Relaxed structures: Cu3Au(111) on TaN-ended Ta2N(−12−11) (ε-Fe2N structure)

The metal film is strained to fit the substrate, and the learned potential PET-MAD placed it. DFT then relaxed the substrate's upper half and the film's two nearest planes, with the rest of the film rigid.

The substrate's slab alone (24 N and 48 Ta atoms), relaxed in r2SCAN+rVV10:
72
Lattice="5.7922 7.0747 0 -8.6411 7.0747 0 0 0 27.7296" pbc="T T F"
N -0.527 0.43 5.5
N -1.951 7.505 5.5
N -0.261 4.167 6.297
Ta -7.742 6.339 6.347
Ta -0.525 6.339 6.347
N -5.561 6.509 6.298
N 1.656 6.509 6.298
N -1.685 11.241 6.297
Ta -2.348 4.039 6.504
Ta -5.846 8.58 6.499
Ta 1.37 8.58 6.499
Ta -3.772 11.113 6.504
Ta -0.062 2.023 6.606
Ta -3.421 6.739 6.606
Ta 3.796 6.739 6.606
Ta -1.487 9.098 6.606
Ta -5.412 4.431 6.736
Ta 1.805 4.431 6.736
N -5.324 10.266 7.622
N 1.892 10.266 7.622
Ta -2.381 1.95 8.574
Ta -0.414 4.303 8.619
Ta -5.725 6.631 8.619
Ta 1.492 6.631 8.619
Ta -3.805 9.024 8.574
Ta -1.838 11.378 8.619
N -0.253 2.177 8.788
N -3.608 6.893 8.788
N 3.608 6.893 8.788
N -1.678 9.251 8.788
Ta -0.047 0.038 8.975
Ta 1.884 2.397 8.974
Ta -3.403 4.754 8.974
Ta 3.814 4.754 8.974
Ta -1.471 7.113 8.975
Ta 0.46 9.472 8.974
N -7.213 5.905 9.959
N 0.004 5.905 9.959
Ta -0.452 2.338 10.933
Ta -5.747 4.704 10.924
Ta 1.47 4.704 10.924
Ta -3.807 7.055 10.933
Ta 3.41 7.055 10.933
Ta -1.876 9.412 10.933
N 1.69 2.588 11.161
N -3.629 4.906 11.161
N 3.587 4.906 11.161
N 0.265 9.663 11.161
Ta -3.387 2.772 11.309
Ta -1.484 5.171 11.288
Ta -6.787 7.508 11.289
Ta 0.429 7.508 11.289
Ta -4.811 9.847 11.309
Ta -2.909 12.245 11.288
N -3.304 8.611 12.316
N 3.912 8.611 12.316
Ta -1.786 7.37 13.18
Ta 5.431 7.369 13.18
Ta 1.486 2.688 13.253
Ta -3.767 5.086 13.253
Ta 3.45 5.086 13.253
Ta 0.062 9.762 13.253
Ta -1.372 3.214 13.462
Ta -6.682 5.47 13.458
Ta 0.535 5.47 13.458
Ta -4.846 7.783 13.465
Ta 2.37 7.783 13.465
Ta -2.796 10.288 13.462
N -1.635 5.28 13.637
N -6.924 7.634 13.636
N 0.293 7.634 13.636
N -3.059 12.355 13.637

The strained film alone (16 Au and 48 Cu atoms), relaxed in r2SCAN+rVV10:
64
Lattice="5.7922 7.0747 0 -8.6411 7.0747 0 0 0 27.7296" pbc="T T F"
Au -0.699 6.427 15.787
Au 4.357 8.195 15.787
Au -5.02 9.964 15.787
Au 0.037 11.733 15.787
Cu 1.141 1.899 15.888
Cu -3.562 2.93 15.897
Cu -1.181 3.799 15.889
Cu 1.495 4.699 15.897
Cu -3.18 5.437 15.888
Cu 3.875 5.568 15.889
Cu -7.882 6.467 15.897
Cu 1.877 7.205 15.888
Cu -5.502 7.336 15.889
Cu -2.826 8.236 15.897
Cu -0.446 9.105 15.889
Cu -2.444 10.743 15.888
Cu 0.057 0.77 17.933
Cu -2.072 2.514 17.932
Au 0.444 3.414 17.914
Cu -4.263 4.307 17.933
Cu 2.985 4.282 17.932
Cu -1.698 5.206 17.941
Cu -6.392 6.051 17.932
Cu 0.793 6.076 17.933
Au -3.876 6.951 17.914
Cu 3.359 6.975 17.941
Cu -1.336 7.82 17.932
Cu -6.018 8.743 17.941
Au 1.18 8.72 17.914
Cu -3.528 9.613 17.933
Cu -0.962 10.512 17.941
Au -3.14 12.257 17.914
Cu -0.557 2.189 20.017
Cu 1.971 3.073 20.017
Au -2.717 3.957 20.017
Cu -0.189 4.842 20.017
Cu -4.878 5.726 20.017
Au 2.339 5.726 20.017
Cu -2.35 6.61 20.017
Cu 4.867 6.61 20.017
Au -7.038 7.495 20.017
Cu 0.179 7.495 20.017
Cu -4.51 8.379 20.017
Cu 2.707 8.379 20.017
Au -1.982 9.263 20.017
Cu 0.547 10.148 20.017
Cu -4.142 11.032 20.017
Cu -1.614 11.916 20.017
Cu 1.006 1.894 22.162
Cu -1.155 3.663 22.162
Cu 1.374 4.547 22.162
Cu -3.315 5.431 22.162
Cu 3.902 5.431 22.162
Au -0.787 6.316 22.162
Cu -5.475 7.2 22.162
Cu 1.741 7.2 22.162
Cu -2.947 8.084 22.162
Au 4.27 8.084 22.162
Cu -0.419 8.969 22.162
Au -5.107 9.853 22.162
Cu 2.109 9.853 22.162
Cu -2.579 10.737 22.162
Au -0.051 11.622 22.162
Cu -2.211 13.39 22.162
